Relaxed structures: P-3m1 La2O3(0001) on R-3m YOF(0001)

1 cell of La2O3(0001) on 1 of YOF(0001), with [2-1-10] along [1-210]; the film is strained by −3.5% and −3.5% in the plane and +4.4% along its normal. The learned potential PET-MAD placed the film on the substrate, for up to three pairs of terminations. DFT then relaxed up to 6 Å on each side of the interface, with the rest of the substrate held and the rest of the film rigid, and the same atoms of each slab alone.

The strained slab of P-3m1 La2O3(0001) alone (6 La and 9 O atoms), relaxed in r2SCAN+rVV10:
15
Lattice="3.786 0 0 -1.893 3.2788 0 0 0 30.72" pbc="T T F"
O 1.891 1.098 6.725
La -0.002 2.191 7.429
O -0.002 0.004 9.002
La 1.891 1.097 10.564
O -0.002 2.19 11.287
O 1.891 1.097 13.077
La -0.002 2.19 13.795
O -0.001 0.004 15.361
La 1.891 1.097 16.925
O -0.002 2.189 17.642
O 1.892 1.098 19.409
La -0.004 2.189 20.141
O 0.003 0.011 21.701
La 1.89 1.095 23.288
O -0.002 2.189 24.006
